Relaxed point defects in MgZnTeSe (R3m)

Each is one defect in a periodic cell, named by the atoms that it adds and removes. Nearby atoms may have rearranged, and its site needn't be the most stable one. Unless it was free, the lattice is the bulk crystal's, which may come from another functional.

Zn in place of one Se atom (Mg12Se11Te12Zn13, charge +1, atomic moments summing to 0.3 μB), loosely relaxed in r2SCAN+rVV10:
48
Lattice="-8.5254 2.4611 -6.9391 -2.1314 -8.6138 -6.9391 -10.6568 1.2305 6.9391" pbc="T T T"
Zn -10.694 -3.669 -10.701
Te -8.609 -4.962 -9.756
Te -12.813 -4.916 -9.786
Mg -8.174 -4.757 -7.069
Mg -17.091 -4.916 -6.977
Mg -13.035 -4.671 -7.01
Mg -10.653 -1.219 -6.976
Zn -10.709 -6.167 -6.681
Se -14.968 -6.15 -6.231
Se -6.302 -6.181 -6.198
Se -17.073 -2.478 -6.183
Se -8.505 -2.414 -6.191
Se -12.807 -2.322 -6.155
Se -10.641 1.234 -6.224
Zn -14.972 -6.118 -3.782
Zn -10.682 1.247 -3.765
Zn -6.385 -6.113 -3.743
Zn -17.103 -2.485 -3.711
Zn -4.246 -2.457 -3.741
Zn -12.855 -2.426 -3.708
Zn -8.491 -2.445 -3.734
Zn -14.916 1.149 -3.712
Zn -6.418 1.194 -3.742
Zn -10.657 -6.156 -3.279
Te -8.491 -7.426 -2.869
Te -10.672 -3.642 -2.867
Te -14.953 -3.694 -2.82
Te -6.39 -3.681 -2.816
Te -2.127 -3.689 -2.833
Te -17.056 -0.029 -2.802
Te -12.771 0.004 -2.78
Te -8.56 0.005 -2.832
Te -4.271 0.001 -2.844
Mg -8.405 -0.326 -0.065
Mg -4.238 -0.016 -0.053
Mg -14.855 -3.69 -0.033
Mg -10.648 -3.706 -0.037
Mg -6.42 -3.713 -0.023
Mg -17.015 0.032 -0.004
Mg -12.787 -0.014 -0.003
Se -12.756 -4.941 0.724
Se -10.649 -1.254 0.73
Se -14.91 -1.24 0.74
Se -17.07 2.48 0.733
Se -6.272 -1.325 0.786
Zn -10.631 -1.277 3.195
Te -10.713 1.21 4.044
Mg -10.67 1.224 6.885

Zn in place of one Se atom (Mg12Se11Te12Zn13, charge -1, atomic moments summing to 0.3 μB), loosely relaxed in r2SCAN+rVV10:
48
Lattice="-8.5254 2.4611 -6.9391 -2.1314 -8.6138 -6.9391 -10.6568 1.2305 6.9391" pbc="T T T"
Zn -10.713 -3.748 -10.59
Te -8.455 -4.88 -9.853
Te -12.797 -4.966 -9.539
Mg -17.088 -4.885 -7.126
Mg -8.121 -4.731 -7.087
Mg -10.616 -1.247 -6.89
Mg -8.561 2.446 -6.856
Mg -12.718 -4.961 -6.583
Zn -10.176 -5.96 -6.407
Se -17.002 -2.445 -6.291
Se -15.011 -6.126 -6.174
Se -6.168 -6.141 -6.114
Se -12.769 -2.42 -6.142
Se -8.404 -2.321 -6.143
Se -10.671 1.216 -6.073
Zn -11.354 -6.399 -4.37
Zn -17.007 -2.432 -3.848
Zn -15.044 -6.168 -3.705
Zn -12.741 -2.452 -3.68
Zn -8.578 -2.47 -3.673
Zn -4.3 -2.474 -3.689
Zn -6.469 1.226 -3.668
Zn -14.901 1.293 -3.684
Zn -6.415 -6.214 -3.637
Zn -10.673 1.219 -3.606
Te -8.753 -7.274 -3.011
Te -10.686 -3.872 -2.941
Te -2.197 -3.75 -2.76
Te -14.928 -3.687 -2.825
Te -6.419 -3.715 -2.801
Te -17.048 -0.001 -2.824
Te -4.354 -0.015 -2.758
Te -12.825 -0.008 -2.743
Te -8.563 -0.013 -2.657
Mg -10.63 -3.725 -0.136
Mg -14.779 -3.668 -0.015
Mg -6.332 -3.682 -0.024
Mg -12.763 0.024 0.043
Mg -4.252 0.035 0.05
Mg -16.971 0.097 -0.017
Mg -8.494 0.019 0.273
Se -12.718 -4.935 0.805
Se -10.677 -1.296 0.768
Se -6.328 -1.273 0.794
Se -14.89 -1.213 0.782
Se -17.034 2.522 0.785
Zn -10.728 -1.326 3.233
Te -10.878 1.103 4.241

Zn in place of one Se atom (Mg12Se11Te12Zn13, charge -3, atomic moments summing to 0.4 μB), loosely relaxed in r2SCAN+rVV10:
48
Lattice="-8.5254 2.4611 -6.9391 -2.1314 -8.6138 -6.9391 -10.6568 1.2305 6.9391" pbc="T T T"
Zn -10.675 -3.763 -10.557
Te -8.416 -4.863 -9.772
Te -12.839 -4.897 -9.6
Zn -10.641 -6.138 -7.324
Mg -17.094 -4.912 -7.042
Mg -8.523 -4.929 -6.873
Mg -10.642 -1.258 -6.865
Mg -8.579 2.43 -6.932
Mg -12.734 -4.901 -6.538
Se -17.019 -2.441 -6.252
Se -6.308 -6.116 -6.186
Se -8.448 -2.413 -6.187
Se -15.043 -6.116 -6.102
Se -12.811 -2.353 -6.088
Se -10.67 1.217 -6.062
Zn -11.027 -6.381 -4.951
Zn -16.992 -2.419 -3.805
Zn -6.415 -6.231 -3.703
Zn -8.595 -2.448 -3.706
Zn -14.92 -6.188 -3.638
Zn -12.675 -2.455 -3.618
Zn -4.26 -2.463 -3.644
Zn -6.467 1.25 -3.617
Zn -14.855 1.327 -3.619
Zn -10.608 1.255 -3.568
Te -8.664 -7.278 -2.874
Te -10.633 -3.859 -2.873
Te -14.894 -3.67 -2.79
Te -6.403 -3.705 -2.816
Te -17.016 0.022 -2.787
Te -2.142 -3.725 -2.734
Te -8.532 -0.064 -2.663
Te -12.771 0.008 -2.698
Te -4.299 0.007 -2.729
Mg -10.67 -3.732 -0.105
Mg -14.856 -3.665 0.017
Mg -6.363 -3.674 -0.032
Mg -16.997 0.041 0.017
Mg -4.272 0.022 0.075
Mg -12.699 0.056 0.088
Mg -8.48 0.035 0.384
Se -12.778 -4.954 0.824
Se -10.689 -1.352 0.824
Se -14.868 -1.201 0.815
Se -17.074 2.486 0.822
Se -6.31 -1.304 0.851
Zn -10.682 -1.212 3.288
Te -10.647 1.232 4.179

Zn in place of one Te atom (Mg12Se12Te11Zn13, charge +2), relaxed in r2SCAN+rVV10:
48
Lattice="-8.5254 2.4611 -6.9391 -2.1314 -8.6138 -6.9391 -10.6568 1.2305 6.9391" pbc="T T T"
Zn -10.928 -3.535 -10.734
Te -12.771 -4.968 -9.706
Zn -8.518 -3.796 -9.577
Mg -17.019 -4.944 -6.938
Mg -12.782 -4.916 -6.899
Mg -4.244 -4.913 -6.909
Mg -10.709 -1.24 -6.889
Mg -8.555 2.445 -6.926
Mg -8.506 -4.931 -6.625
Se -14.905 -6.158 -6.185
Se -10.651 -6.163 -6.187
Se -6.362 -6.177 -6.183
Se -17.084 -2.483 -6.167
Se -12.822 -2.472 -6.161
Se -8.525 -2.438 -6.203
Se -10.675 1.225 -6.194
Zn -6.391 0.717 -3.865
Zn -14.886 -6.158 -3.759
Zn -16.758 -2.298 -3.804
Zn -14.869 1.239 -3.753
Zn -10.705 1.224 -3.766
Zn -10.649 -6.161 -3.714
Zn -6.368 -6.17 -3.708
Zn -12.789 -2.454 -3.712
Zn -8.537 -2.462 -3.705
Zn -4.297 -2.454 -3.718
Te -8.52 -7.402 -2.807
Te -14.927 -3.729 -2.765
Te -10.665 -3.698 -2.813
Te -6.408 -3.709 -2.818
Te -2.127 -3.646 -2.765
Te -12.798 -0.011 -2.79
Te -8.585 0.024 -2.786
Te -4.211 0.01 -2.769
Te -17.073 0.05 -2.792
Mg -10.651 -3.656 -0.013
Mg -6.411 -3.715 -0.018
Mg -17.018 -0.012 -0.003
Mg -12.786 0.003 0.003
Mg -8.521 -0.014 0.03
Mg -4.299 -0.031 0.032
Se -12.75 -4.933 0.776
Se -6.415 -1.265 0.751
Se -14.907 -1.232 0.778
Se -10.662 -1.219 0.761
Se -17.05 2.471 0.755
Zn -10.676 -1.171 3.194
Te -10.653 1.247 4.157

Zn in place of one Te atom (Mg12Se12Te11Zn13, charge -2), relaxed in r2SCAN+rVV10:
48
Lattice="-8.5254 2.4611 -6.9391 -2.1314 -8.6138 -6.9391 -10.6568 1.2305 6.9391" pbc="T T T"
Mg -10.634 -6.122 -13.799
Zn -9.992 -3.436 -10.786
Zn -8.019 -6.837 -10.673
Te -12.486 -4.817 -9.742
Zn -8.863 -4.98 -9.227
Mg -17.048 -5 -6.995
Mg -12.74 -4.923 -6.956
Mg -14.947 -1.246 -6.929
Mg -10.657 -1.212 -6.933
Mg -8.589 -4.941 -6.728
Se -17.142 -2.504 -6.393
Se -14.884 -6.142 -6.15
Se -12.806 -2.451 -6.169
Se -6.373 -6.164 -6.101
Se -8.532 -2.405 -6.092
Se -10.65 1.246 -6.1
Se -10.714 -6.19 -5.978
Zn -18.232 -3.097 -4.24
Zn -4.293 -2.437 -3.75
Zn -12.938 -2.495 -3.676
Zn -15.019 1.1 -3.664
Zn -6.202 -6.203 -3.643
Zn -14.845 -6.087 -3.64
Zn -8.472 -2.244 -3.64
Zn -10.571 1.301 -3.61
Zn -10.576 -6.111 -3.534
Te -15.19 -3.603 -2.922
Te -17.126 -0.278 -2.908
Te -8.427 -7.471 -2.831
Te -6.407 -3.693 -2.796
Te -10.669 -3.558 -2.848
Te -2.148 -3.57 -2.804
Te -12.759 0.007 -2.785
Te -4.188 -0.018 -2.79
Te -8.306 0.234 -2.795
Mg -14.995 -3.666 -0.15
Mg -10.721 -3.632 -0.079
Mg -17.092 -0.011 -0.134
Mg -12.787 0.011 0.024
Mg -8.51 0.035 -0.009
Mg -4.256 0.004 0.013
Se -12.856 -4.838 0.657
Se -14.949 -1.216 0.725
Se -17.035 2.414 0.709
Se -6.398 -1.252 0.784
Se -10.643 -1.197 0.791
Zn -10.569 -1.188 3.305
Te -10.606 1.267 4.228

Zn in place of one Te atom (Mg12Se12Te11Zn13, charge -4), loosely relaxed in r2SCAN+rVV10:
48
Lattice="-8.5254 2.4611 -6.9391 -2.1314 -8.6138 -6.9391 -10.6568 1.2305 6.9391" pbc="T T T"
Zn -10.221 -4.762 -10.879
Zn -8.292 -5.933 -9.779
Te -12.817 -4.924 -9.743
Zn -8.746 -3.597 -9.325
Mg -8.545 -5.044 -7.16
Mg -12.8 -4.962 -6.976
Mg -10.557 -1.299 -7.015
Mg -17.145 -4.986 -6.947
Se -17.018 -2.485 -6.324
Se -14.949 -6.168 -6.174
Se -12.754 -2.478 -6.196
Se -10.672 1.174 -6.178
Se -10.707 -6.206 -6.123
Se -6.387 -6.16 -6.123
Se -8.492 -2.52 -6.068
Zn -17.467 -2.865 -3.808
Zn -10.757 -6.18 -3.679
Zn -15.032 -6.125 -3.651
Zn -6.375 -6.091 -3.671
Zn -12.784 -2.477 -3.712
Zn -10.592 1.201 -3.658
Zn -14.919 1.29 -3.709
Zn -8.486 -2.367 -3.623
Zn -4.018 -2.215 -3.548
Te -2.071 -3.905 -2.854
Te -14.951 -3.62 -2.867
Te -16.95 -0.09 -2.889
Te -8.55 -7.322 -2.819
Te -10.653 -3.7 -2.801
Te -6.291 -3.618 -2.812
Te -12.78 0.001 -2.813
Te -8.428 0.073 -2.791
Te -4.516 0.296 -2.85
Mg -14.955 -3.679 -0.054
Mg -17.066 -0.015 -0.069
Mg -8.563 -0.04 -0.056
Mg -4.222 0.028 -0.107
Mg -19.157 3.593 -0.055
Mg -10.702 -3.788 0.01
Mg -6.366 -3.691 -0.043
Mg -12.813 -0.033 0.004
Se -12.866 -5.003 0.62
Se -6.365 -1.215 0.743
Se -17.08 2.397 0.695
Se -10.679 -1.3 0.763
Se -14.921 -1.235 0.79
Zn -10.624 -1.347 3.283
Te -10.764 1.159 4.092

Zn in place of one Te atom (Mg12Se12Te11Zn13, charge -3, atomic moments summing to 0.5 μB), loosely relaxed in r2SCAN+rVV10:
48
Lattice="-8.5254 2.4611 -6.9391 -2.1314 -8.6138 -6.9391 -10.6568 1.2305 6.9391" pbc="T T T"
Mg -10.638 -6.128 -13.804
Zn -8.162 -6.779 -10.783
Zn -9.98 -3.655 -10.83
Te -12.609 -4.818 -9.734
Zn -8.894 -5.086 -9.255
Mg -17.04 -4.933 -6.961
Mg -12.745 -4.91 -6.959
Mg -10.629 -1.213 -6.973
Mg -8.545 -4.913 -6.81
Se -17.066 -2.455 -6.362
Se -12.777 -2.434 -6.161
Se -6.359 -6.153 -6.09
Se -14.889 -6.13 -6.143
Se -8.519 -2.398 -6.082
Se -10.653 1.244 -6.114
Se -10.702 -6.165 -5.995
Zn -18.031 -3.012 -4.015
Zn -12.887 -2.485 -3.66
Zn -4.226 -2.419 -3.701
Zn -14.994 1.177 -3.657
Zn -6.286 -6.194 -3.625
Zn -14.901 -6.073 -3.626
Zn -10.675 -6.15 -3.56
Zn -8.524 -2.308 -3.62
Zn -10.578 1.304 -3.603
Te -15.136 -3.578 -2.91
Te -17.072 -0.214 -2.901
Te -8.496 -7.41 -2.805
Te -6.39 -3.672 -2.807
Te -2.137 -3.699 -2.839
Te -10.675 -3.627 -2.808
Te -12.763 0.021 -2.787
Te -4.27 0.029 -2.829
Te -8.374 0.142 -2.792
Mg -14.981 -3.659 -0.136
Mg -17.067 -0.028 -0.125
Mg -10.672 -3.654 -0.028
Mg -6.386 -3.673 -0.012
Mg -12.777 0.021 0.017
Mg -4.242 0.035 -0.028
Mg -8.507 0.05 -0.014
Se -12.84 -4.85 0.612
Se -17.028 2.416 0.636
Se -14.921 -1.213 0.744
Se -10.638 -1.197 0.794
Se -6.375 -1.214 0.783
Zn -10.602 -1.243 3.312
Te -10.684 1.222 4.217

One interstitial Zn atom (Mg24Se24Te24Zn25, charge +2), relaxed in r2SCAN+rVV10:
97
Lattice="12.7882 7.3832 0 12.7882 -7.3832 0 -4.2627 4.9222 -13.8783" pbc="T T T"
Mg 8.542 -2.451 -13.839
Mg 6.4 1.216 -13.844
Mg 10.646 1.238 -13.844
Mg 14.823 1.291 -13.792
Mg 4.264 4.808 -13.792
Mg -0.014 4.914 -13.846
Mg 8.546 4.914 -13.849
Mg 12.78 4.935 -13.838
Mg 17.054 4.943 -13.844
Mg 10.676 8.623 -13.84
Mg 14.92 8.601 -13.841
Mg 6.5 8.674 -13.793
Se 4.267 7.385 -13.227
Se 4.267 0.011 -13.102
Se 8.53 0.002 -13.102
Se 12.766 -0.011 -13.1
Se -2.133 3.689 -13.097
Se 2.109 3.679 -13.097
Se 6.422 3.678 -13.103
Se 10.667 3.689 -13.103
Se 14.922 3.723 -13.096
Se 19.186 3.723 -13.097
Se 8.556 7.37 -13.1
Se 12.792 7.387 -13.097
Zn 4.265 0.006 -10.645
Zn 8.527 -0.001 -10.643
Zn 12.76 0.012 -10.638
Zn -2.124 3.686 -10.637
Zn 2.13 3.66 -10.634
Zn 6.396 3.666 -10.641
Zn 10.662 3.688 -10.645
Zn 14.903 3.711 -10.633
Zn 19.206 3.713 -10.634
Zn 8.558 7.393 -10.638
Zn 12.79 7.386 -10.637
Zn 4.266 7.389 -10.453
Te 2.115 6.14 -9.762
Te 6.418 6.141 -9.756
Te 6.396 -1.22 -9.725
Te 10.654 -1.235 -9.725
Te 0 2.458 -9.718
Te 4.269 2.462 -9.72
Te 8.533 2.46 -9.731
Te 12.791 2.462 -9.725
Te 17.057 2.489 -9.749
Te 10.667 6.145 -9.725
Te 14.926 6.162 -9.731
Te 8.531 9.845 -9.73
Mg 6.387 -1.232 -6.937
Mg 10.674 -1.235 -6.938
Mg 14.919 -1.224 -6.948
Mg 0.003 2.462 -6.928
Mg 4.257 2.457 -6.931
Mg 8.532 2.462 -6.946
Mg 12.806 2.454 -6.935
Mg 17.057 2.465 -6.931
Mg 21.319 2.458 -6.943
Mg 6.401 6.17 -6.942
Mg 10.661 6.171 -6.938
Mg 14.933 6.164 -6.946
Se 8.531 -2.45 -6.178
Se 12.802 -2.457 -6.18
Se 2.134 1.231 -6.173
Se 6.405 1.237 -6.175
Se 10.66 1.235 -6.176
Se 14.932 1.228 -6.18
Se 19.188 1.237 -6.18
Se 4.275 4.927 -6.184
Se 8.529 4.922 -6.181
Se 12.789 4.922 -6.183
Se 17.051 4.923 -6.177
Se 10.657 8.621 -6.172
Zn 8.533 -2.673 -3.774
Zn 16.873 -2.347 -3.773
Zn 6.321 1.187 -3.756
Zn 10.749 1.188 -3.758
Zn 8.535 5.017 -3.759
Zn 13.002 5.045 -3.784
Zn 12.798 -2.452 -3.739
Zn 2.141 1.239 -3.736
Zn 14.933 1.232 -3.737
Zn 19.194 1.231 -3.737
Zn 23.453 1.232 -3.735
Zn 17.064 4.928 -3.737
Te 10.692 -3.693 -2.777
Te 14.912 -3.702 -2.776
Te 4.245 -0.012 -2.772
Te 8.537 -0.032 -2.791
Te 12.827 -0.009 -2.775
Te 17.069 0.027 -2.771
Te 21.323 0.032 -2.773
Te 6.368 3.715 -2.794
Te 10.701 3.713 -2.794
Te 14.948 3.675 -2.775
Te 19.17 3.687 -2.774
Te 12.793 7.411 -2.772
Zn 8.538 2.469 -1.868
